Relaxed structures from a DFT study of these cases:
- (cyclopentadienyl)tris(dimethylamido)hafnium adsorbed on a full inhibitor layer of butyltrihydroxysilane (bound by Si(nBu)(OH)3 + OH* → SiC4H11O3* + H2O; 4.2 per nm²) on amorphous HfO2 with 6.7 OH per nm²
- the reaction [C4H10O3Si]H* + HfCp(NMe2)3 → [C4H10O3Si]Hf(C5H5)(NMe2)2* + HNMe2 (HfCp(NMe2)3 = (cyclopentadienyl)tris(dimethylamido)hafnium) at a full inhibitor layer of butyltrihydroxysilane (bound by Si(nBu)(OH)3 + OH* → SiC4H11O3* + H2O; 4.2 per nm²) on amorphous HfO2 with 6.7 OH per nm²
- the reaction O-H* + HfCp(NMe2)3 → O-Hf(C5H5)(NMe2)2* + HNMe2 (HfCp(NMe2)3 = (cyclopentadienyl)tris(dimethylamido)hafnium) at a full inhibitor layer of butyltrihydroxysilane (bound by Si(nBu)(OH)3 + OH* → SiC4H11O3* + H2O; 4.2 per nm²) on amorphous HfO2 with 6.7 OH per nm²
- (cyclopentadienyl)tris(dimethylamido)hafnium adsorbed on a full inhibitor layer of butyltrihydroxysilane (bound by Si(nBu)(OH)3 + OH* → SiC4H11O3* + H2O; 4.2 per nm²), less one molecule per cell, on amorphous HfO2 with 6.7 OH per nm²
- the reaction [C4H10O3Si]H* + HfCp(NMe2)3 → [C4H10O3Si]Hf(C5H5)(NMe2)2* + HNMe2 (HfCp(NMe2)3 = (cyclopentadienyl)tris(dimethylamido)hafnium) at a full inhibitor layer of butyltrihydroxysilane (bound by Si(nBu)(OH)3 + OH* → SiC4H11O3* + H2O; 4.2 per nm²), less one molecule per cell, on amorphous HfO2 with 6.7 OH per nm²
- the reaction O-H* + HfCp(NMe2)3 → O-Hf(C5H5)(NMe2)2* + HNMe2 (HfCp(NMe2)3 = (cyclopentadienyl)tris(dimethylamido)hafnium) at a full inhibitor layer of butyltrihydroxysilane (bound by Si(nBu)(OH)3 + OH* → SiC4H11O3* + H2O; 4.2 per nm²), less one molecule per cell, on amorphous HfO2 with 6.7 OH per nm²

They can include metastable forms and reference structures, such as a clean host or a free molecule. Learned potentials proposed many of the starting structures, and made any amorphous part.

A slab (C16H54Hf28O71Si4), relaxed in r2SCAN+rVV10 with the first 49 atoms held:
173
Lattice="11.0452 0 0 -0.3012 10.8186 0 0 0 32.5" pbc="T T F"
H 3.936 6.808 6
O 4.147 7.473 6.655
H 0.503 1.544 7.021
H 2.618 3.776 7.005
O 1.034 0.885 7.479
O 1.971 3.436 7.627
H 6.892 8.544 7.691
O 1.544 9.102 7.869
O 9.528 8.735 8.066
Hf 3.057 7.979 8.209
H 4.377 10.627 8.22
O 2.018 6.307 8.3
O 4.565 9.685 8.312
O 6.901 8.257 8.61
Hf -0.088 9.996 8.559
O 10.165 4.413 8.75
Hf 2.333 1.742 8.914
O 4.261 1.958 8.916
Hf 1.026 4.792 8.981
H 6.879 6.044 8.958
O 9.872 0.572 9.287
O 6.962 5.309 9.578
O 7.571 2.533 9.751
Hf 8.725 8.243 9.782
O 1.72 0.124 9.932
Hf 5.617 9.168 10.042
O 1.548 3.061 10.13
Hf 8.717 4.309 10.109
O 3.958 7.954 10.117
Hf 5.618 2.347 10.356
O 9.403 6.454 10.389
O 10.53 9.066 10.431
O 5.564 0.263 10.567
Hf 8.797 1.012 10.78
O 7.66 9.826 10.836
O 0.983 5.385 10.872
O 5.046 4.194 10.951
O 6.887 7.56 10.973
O 9.74 2.813 11.216
Hf 6.206 5.764 11.69
O 1.466 8.172 11.661
Hf 0.733 10.249 11.7
Hf -0.152 6.857 11.828
Hf 0.517 3.438 11.92
O 7.726 4.499 11.956
O 4.279 2.079 12.061
O 6.846 1.814 12.203
Hf 3.387 7.977 12.179
O 5.192 9.052 12.168
O 10.029 0.165 12.225
O 1.045 1.488 12.356
O 4.171 6.147 12.369
O 2.864 10.216 12.531
O 10.261 5.041 12.583
Hf 5.214 0.318 12.678
O 9.371 8.107 12.747
Hf 4.008 3.95 12.775
Hf 7.335 8.743 12.772
O 2.031 4.129 13.148
O 6.758 6.904 13.457
Hf 7.438 3.156 13.581
O 5.774 4.346 13.592
O 6.674 10.475 13.618
O 0.489 9.85 13.757
O 0.365 6.86 13.907
Hf 10.79 1.06 13.969
O -0.048 3.146 14.146
O 8.862 1.755 14.179
O 2.879 8.15 14.243
O 3.787 2.856 14.579
Hf 10.225 5.122 14.564
Hf 2.346 10.242 14.617
O 4.458 0.277 14.654
Hf 10.056 8.557 14.672
O 8.245 4.676 14.848
O 7.938 8.717 14.881
H 5.531 5.195 14.98
O 1.604 1.24 15.051
O 6.55 1.943 15.13
Hf 1.85 3.341 15.08
Hf 8.003 0.28 15.338
O 3.152 5.168 15.308
O 9.653 10.495 15.289
Hf 7.425 6.699 15.364
Hf 1.917 6.761 15.352
O 9.436 6.771 15.537
O 0.731 5.003 15.833
O 5.678 5.698 15.834
Hf 4.79 1.886 15.975
O 0.554 8.213 16.124
H 8.138 4.135 16.413
H 1.005 8.911 16.643
O 2.392 9.896 16.631
O 6.54 9.983 16.891
O 2.943 3.128 16.966
O 8.481 1.275 17.059
Hf 4.112 5.046 17.107
O 3.018 6.917 17.103
O 5.451 3.428 17.239
O 10.547 2.899 17.278
H 6.416 3.629 17.314
O 7.075 7.432 17.264
H 5.78 10.49 17.289
H 10.859 3.8 17.441
O 8.077 3.926 17.377
H 9.608 8.548 17.445
O 4.649 0.554 17.535
H 3.249 7.698 17.634
Si 8.987 2.597 17.791
H 10.461 6.49 17.787
H 2.635 2.911 17.854
Si 7.29 8.889 17.95
Si 3.115 10.414 17.978
H 6.149 6.682 18.144
H 9.457 10.117 18.213
C 9.104 9.085 18.255
O 5.38 6.118 18.51
O 3.816 9.084 18.706
H 1.824 1.301 18.755
H 0.738 5.882 18.794
C 10.8 6.36 18.816
O 3.424 4.83 19.069
H 0.556 8.342 19.073
H 0.993 10.517 19.117
C 2.182 0.343 19.152
H 5.514 9.058 19.249
H 10.095 5.684 19.311
O 6.484 9.019 19.359
H 3.467 8.603 19.475
C 8.839 2.546 19.644
C -0.191 7.695 19.552
C 9.501 8.408 19.591
H 7.792 2.791 19.872
Si 4.507 5.704 19.867
H 8.749 7.671 19.897
H 8.574 0.433 19.973
H 10.244 0.957 20.097
H 9.429 3.376 20.057
H 4.707 0.995 20.178
C 9.213 1.241 20.346
H 7.521 5.507 20.314
H 3.661 2.386 20.361
H 9.496 9.169 20.373
O 3.827 7.065 20.539
C 2.649 0.502 20.603
H 0.158 7.531 20.577
C 3.876 1.392 20.772
H 5.782 3.864 20.806
H 2.566 10.33 21.025
C 5.613 4.901 21.114
H 1.83 0.906 21.21
C 6.961 5.627 21.248
H 6.813 6.71 21.363
H 4.175 7.312 21.399
H 9.757 5.559 21.594
C 9.07 1.327 21.862
H 8.041 1.623 22.099
H 5.108 4.847 22.087
C 4.297 1.505 22.231
H 9.712 2.134 22.237
H 7.916 4.03 22.314
H 8.428 10.043 22.254
H 5.179 2.136 22.352
C 7.799 5.114 22.413
H 10.123 10.524 22.361
C 9.169 5.775 22.489
C 9.4 0.025 22.577
H 4.538 0.522 22.643
H 9.078 6.862 22.566
H 3.496 1.93 22.84
H 7.251 5.28 23.347
H 9.737 5.424 23.353
H 9.305 0.125 23.66

A slab (C27H77Hf29N3O71Si4), relaxed in r2SCAN+rVV10 with the first 49 atoms held:
211
Lattice="11.0452 0 0 -0.3012 10.8186 0 0 0 35" pbc="T T F"
H 3.936 6.808 6
O 4.147 7.473 6.655
H 0.503 1.544 7.021
H 2.618 3.776 7.005
O 1.034 0.885 7.479
O 1.971 3.436 7.627
H 6.892 8.544 7.691
O 1.544 9.102 7.869
O 9.528 8.735 8.066
Hf 3.057 7.979 8.209
H 4.377 10.627 8.22
O 2.018 6.307 8.3
O 4.565 9.685 8.311
O 6.901 8.257 8.61
Hf -0.088 9.996 8.559
O 10.165 4.413 8.75
Hf 2.333 1.742 8.914
O 4.261 1.958 8.916
Hf 1.026 4.792 8.981
H 6.879 6.044 8.958
O 9.872 0.572 9.287
O 6.962 5.309 9.578
O 7.571 2.533 9.751
Hf 8.725 8.243 9.782
O 1.72 0.124 9.932
Hf 5.617 9.168 10.042
O 1.548 3.061 10.13
Hf 8.717 4.309 10.109
O 3.958 7.954 10.117
Hf 5.618 2.347 10.356
O 9.403 6.454 10.389
O 10.53 9.066 10.431
O 5.564 0.263 10.567
Hf 8.797 1.012 10.78
O 7.66 9.826 10.836
O 0.983 5.385 10.872
O 5.046 4.194 10.951
O 6.887 7.56 10.973
O 9.74 2.813 11.216
Hf 6.206 5.764 11.69
O 1.466 8.172 11.661
Hf 0.733 10.249 11.7
Hf -0.152 6.857 11.828
Hf 0.517 3.438 11.92
O 7.726 4.499 11.956
O 4.279 2.079 12.061
O 6.846 1.814 12.203
Hf 3.387 7.977 12.179
O 5.192 9.052 12.168
O 10.042 0.167 12.219
O 1.055 1.493 12.366
O 4.17 6.145 12.367
O 2.87 10.214 12.514
O 10.26 5.035 12.584
Hf 5.224 0.322 12.671
O 9.368 8.103 12.734
Hf 4.006 3.952 12.774
Hf 7.334 8.742 12.768
O 2.028 4.139 13.165
O 6.747 6.905 13.456
Hf 7.438 3.162 13.584
O 5.771 4.345 13.593
O 6.676 10.481 13.602
O 0.496 9.851 13.757
O 0.362 6.856 13.907
Hf 10.799 1.063 13.973
O 8.864 1.748 14.152
O -0.046 3.145 14.172
O 2.869 8.147 14.237
O 4.463 0.311 14.636
O 3.785 2.883 14.594
Hf 10.213 5.122 14.567
Hf 2.36 10.261 14.582
Hf 10.051 8.549 14.664
O 8.239 4.657 14.878
O 7.935 8.728 14.865
O 1.616 1.246 15.073
O 6.561 1.955 15.144
Hf 1.852 3.365 15.108
H 5.483 5.198 15.053
Hf 8.01 0.275 15.318
O 9.663 10.489 15.277
O 3.136 5.179 15.38
Hf 7.404 6.695 15.359
Hf 1.908 6.771 15.369
O 9.412 6.768 15.517
O 0.702 5.011 15.857
O 5.661 5.704 15.89
Hf 4.797 1.92 15.973
O 0.488 8.178 16.152
H 8.146 4.093 16.493
H 0.99 8.894 16.594
O 2.404 9.787 16.561
O 6.485 10.032 16.856
O 8.543 1.257 17.013
O 2.92 3.167 17.014
Hf 4.092 5.088 17.218
O 2.961 6.921 17.152
O 7.083 7.495 17.216
H 5.677 10.508 17.212
O 5.434 3.435 17.286
O 10.585 2.881 17.432
H 6.397 3.623 17.375
O 4.6 0.521 17.472
H 10.843 3.81 17.502
O 8.103 3.879 17.456
H 3.122 7.677 17.738
H 9.544 9.735 17.651
Si 9.005 2.535 17.843
H 2.584 2.88 17.871
H 9.566 7.234 17.902
Si 7.197 8.94 17.929
Si 3.019 10.437 17.9
H 1.469 1.111 17.972
H 6.143 6.727 18.19
H 0.585 6.099 18.372
C 8.955 9.234 18.426
O 5.337 6.253 18.543
H 0.555 8.56 18.63
C 1.973 0.547 18.768
C 9.578 7.875 18.787
O 3.624 9.145 18.791
H 5.331 8.969 19.149
H 0.915 10.629 19.061
O 3.516 4.878 19.197
C -0.039 7.937 19.305
O 6.299 8.996 19.291
H 8.957 9.914 19.287
C 0.578 6.547 19.37
H 4.291 2.243 19.464
H 8.958 7.363 19.535
H 3.226 8.81 19.604
H 7.892 1.576 19.737
C 8.753 2.257 19.667
H 1.61 6.54 19.726
H 10.415 0.872 19.878
H 1.884 2.428 19.882
C 2.341 1.435 19.974
Si 4.657 5.715 20.005
H -0.006 5.89 20.02
H 4.334 0.636 20.133
H 8.431 3.189 20.138
H 7.938 5.209 20.106
C 3.835 1.605 20.227
H 6.095 3.748 20.33
H -0.021 8.431 20.283
C 9.933 1.674 20.449
H 10.701 2.444 20.576
C 5.965 4.705 20.845
H 1.894 1.004 20.875
C 7.324 5.405 20.992
H 7.213 6.495 21.023
O 4.198 6.915 20.983
H 2.169 9.397 21.091
H 5.695 8.265 21.346
H 6.351 10.525 21.323
C 4.091 2.188 21.6
H 3.736 3.218 21.635
H 10.105 4.93 21.616
H 4.614 10.31 21.557
H 8.763 0.357 21.667
C 9.529 1.127 21.815
H 5.592 4.465 21.843
H 0.928 7.118 21.801
H 5.152 2.191 21.853
H 7.855 8.611 21.895
C 5.588 10.145 22.008
C 2.09 8.994 22.09
H -0.185 10.537 22.054
H 9.568 6.491 22.242
H 8.004 3.848 22.298
C 8.041 4.942 22.258
N 5.768 8.708 22.262
H 3.555 1.628 22.373
H 9.048 1.922 22.395
C 9.483 5.408 22.377
C 1.405 7.818 22.467
C 10.692 0.54 22.601
C 7.15 8.458 22.72
H 0.417 1.293 22.789
H 1.419 5.191 22.877
H 5.636 10.703 22.944
Hf 3.808 7.37 23.031
H 2.284 3.674 23.07
H 7.463 5.281 23.127
H 7.244 7.443 23.102
C 2.581 9.611 23.266
H 3.16 10.52 23.32
H 9.907 5.159 23.353
C 2.165 4.682 23.485
N 3.425 5.401 23.508
H 7.41 9.147 23.52
H 10.373 0.146 23.569
H 4.649 3.668 23.575
C 1.472 7.715 23.88
C 4.436 4.575 24.151
H 5.369 5.127 24.283
C 2.187 8.827 24.368
H 1.752 4.556 24.501
H 1.051 6.922 24.478
H 5.71 9.499 24.519
N 4.796 7.627 24.876
H 4.106 4.242 25.148
C 5.446 8.835 25.335
H 2.429 9.023 25.401
H 3.605 6.152 25.823
H 6.362 8.624 25.909
H 4.786 9.41 26.008
C 4.3 6.952 26.067
H 5.121 6.526 26.665
H 3.77 7.657 26.729

A slab (C25H70Hf29N2O71Si4), relaxed in r2SCAN+rVV10 with the first 49 atoms held:
201
Lattice="11.0452 0 0 -0.3012 10.8186 0 0 0 35" pbc="T T F"
H 3.936 6.808 6
O 4.147 7.473 6.655
H 0.503 1.544 7.021
H 2.618 3.776 7.005
O 1.034 0.885 7.479
O 1.971 3.436 7.627
H 6.892 8.544 7.691
O 1.544 9.102 7.869
O 9.528 8.735 8.066
Hf 3.057 7.979 8.209
H 4.377 10.627 8.22
O 2.018 6.307 8.3
O 4.565 9.685 8.311
O 6.901 8.257 8.61
Hf -0.088 9.996 8.559
O 10.165 4.413 8.75
Hf 2.333 1.742 8.914
O 4.261 1.958 8.916
Hf 1.026 4.792 8.981
H 6.879 6.044 8.958
O 9.872 0.572 9.287
O 6.962 5.309 9.578
O 7.571 2.533 9.751
Hf 8.725 8.243 9.782
O 1.72 0.124 9.932
Hf 5.617 9.168 10.042
O 1.548 3.061 10.13
Hf 8.717 4.309 10.109
O 3.958 7.954 10.117
Hf 5.618 2.347 10.356
O 9.403 6.454 10.389
O 10.53 9.066 10.431
O 5.564 0.263 10.567
Hf 8.797 1.012 10.78
O 7.66 9.826 10.836
O 0.983 5.385 10.872
O 5.046 4.194 10.951
O 6.887 7.56 10.973
O 9.74 2.813 11.216
Hf 6.206 5.764 11.69
O 1.466 8.172 11.661
Hf 0.733 10.249 11.7
Hf -0.152 6.857 11.828
Hf 0.517 3.438 11.92
O 7.726 4.499 11.956
O 4.279 2.079 12.061
O 6.846 1.814 12.203
Hf 3.387 7.977 12.179
O 5.192 9.052 12.168
O 10.032 0.162 12.222
O 1.045 1.489 12.352
O 4.171 6.148 12.371
O 2.865 10.218 12.533
O 10.259 5.041 12.583
Hf 5.212 0.317 12.678
O 9.372 8.104 12.74
Hf 4.009 3.95 12.778
Hf 7.337 8.745 12.768
O 2.033 4.126 13.152
O 6.754 6.907 13.454
Hf 7.441 3.155 13.581
O 5.776 4.344 13.593
O 6.672 10.477 13.611
O 0.494 9.848 13.755
O 0.367 6.856 13.908
Hf 10.793 1.061 13.966
O -0.046 3.147 14.146
O 8.864 1.75 14.168
O 2.879 8.155 14.253
O 3.792 2.857 14.586
Hf 10.221 5.119 14.564
Hf 2.345 10.245 14.619
O 4.458 0.279 14.655
Hf 10.059 8.552 14.667
O 8.245 4.665 14.862
O 7.944 8.723 14.869
O 1.606 1.244 15.039
H 5.529 5.183 14.998
O 6.557 1.943 15.136
Hf 1.852 3.341 15.087
Hf 8.011 0.269 15.331
O 3.147 5.167 15.316
O 9.665 10.49 15.281
Hf 7.422 6.697 15.357
Hf 1.914 6.759 15.356
O 9.432 6.769 15.526
O 0.721 5.003 15.848
O 5.68 5.69 15.847
Hf 4.801 1.888 15.976
O 0.54 8.208 16.134
H 8.148 4.105 16.454
H 0.991 8.914 16.642
O 2.35 9.94 16.651
O 6.527 10.002 16.871
O 8.533 1.254 17.039
O 2.941 3.121 16.973
Hf 4.107 5.057 17.129
O 2.983 6.899 17.116
O 10.607 2.884 17.244
O 7.084 7.46 17.228
H 5.734 10.501 17.241
O 5.453 3.422 17.256
H 6.417 3.609 17.342
H 10.894 3.803 17.343
O 8.124 3.889 17.417
O 4.7 0.501 17.508
H 3.161 7.642 17.723
H 9.588 9.696 17.661
Si 9.058 2.561 17.782
H 2.614 2.91 17.856
H 9.66 7.205 17.889
Si 7.231 8.907 17.944
Si 3.127 10.423 17.976
H 6.149 6.686 18.156
H 0.706 6.117 18.442
C 8.994 9.185 18.423
O 5.344 6.188 18.504
H 1.706 1.189 18.68
O 3.682 9.007 18.699
C 9.616 7.828 18.785
H 0.58 8.585 18.766
O 3.477 4.801 19.089
C 2.409 0.538 19.216
H 5.403 8.891 19.198
O 6.365 8.978 19.322
H 8.983 9.851 19.293
C 0.624 6.542 19.445
C -0.033 7.913 19.38
H 8.969 7.293 19.494
C 8.989 2.418 19.633
H 3.377 8.747 19.578
H 3.712 2.204 19.74
H 1.457 10.652 19.75
H 10.34 0.729 19.778
H 8.04 1.916 19.873
Si 4.611 5.616 19.901
H 1.632 6.566 19.863
H 0.024 5.85 20.044
H 8.909 3.425 20.057
H 5.147 0.296 20.153
C 3.255 1.334 20.227
H 0.021 2.257 20.205
H 7.805 5.25 20.21
C 10.144 1.671 20.302
H 6.033 3.674 20.282
H -0.09 8.372 20.375
C 5.843 4.602 20.833
O 4.061 6.837 20.841
C 4.36 0.505 20.885
H 2.595 1.737 21.003
C 7.166 5.337 21.096
H 7 6.411 21.234
H 3.658 10.349 21.186
H 1.83 9.112 21.324
H 9.939 4.99 21.666
H 6.293 8.504 21.744
C 9.887 1.372 21.775
H 5.433 2.129 21.838
H 5.383 4.321 21.786
H 8.91 0.881 21.87
H 10.702 10.34 21.89
C 4.976 1.175 22.103
H 0.62 6.853 22.099
H 0.905 0.947 22.308
H 9.808 2.316 22.326
H 7.912 3.704 22.28
H 1.918 4.749 22.291
C 7.888 4.799 22.328
C 1.887 8.675 22.309
C 10.96 0.49 22.395
C 9.301 5.34 22.482
H 9.309 6.434 22.46
H 5.752 0.55 22.55
H 2.902 3.322 22.591
C 1.231 7.488 22.721
Hf 3.728 7.019 22.799
C 6.498 8.466 22.815
H 4.22 1.375 22.868
C 2.54 4.255 23.044
H 7.494 8.022 22.954
H 7.29 5.053 23.212
H 6.553 9.5 23.187
H 9.762 5.022 23.421
N 3.649 5.097 23.449
C 2.58 9.205 23.421
H 3.185 10.099 23.433
H 10.777 0.297 23.454
N 5.485 7.71 23.527
H 1.891 3.982 23.892
H 4.914 3.492 23.98
C 1.529 7.281 24.085
C 4.504 4.422 24.4
C 2.365 8.336 24.516
H 5.348 5.054 24.679
H 1.194 6.449 24.686
C 5.704 7.764 24.959
H 6.67 7.313 25.227
H 3.958 4.149 25.317
H 5.707 8.8 25.333
H 4.93 7.214 25.502
H 2.773 8.46 25.508
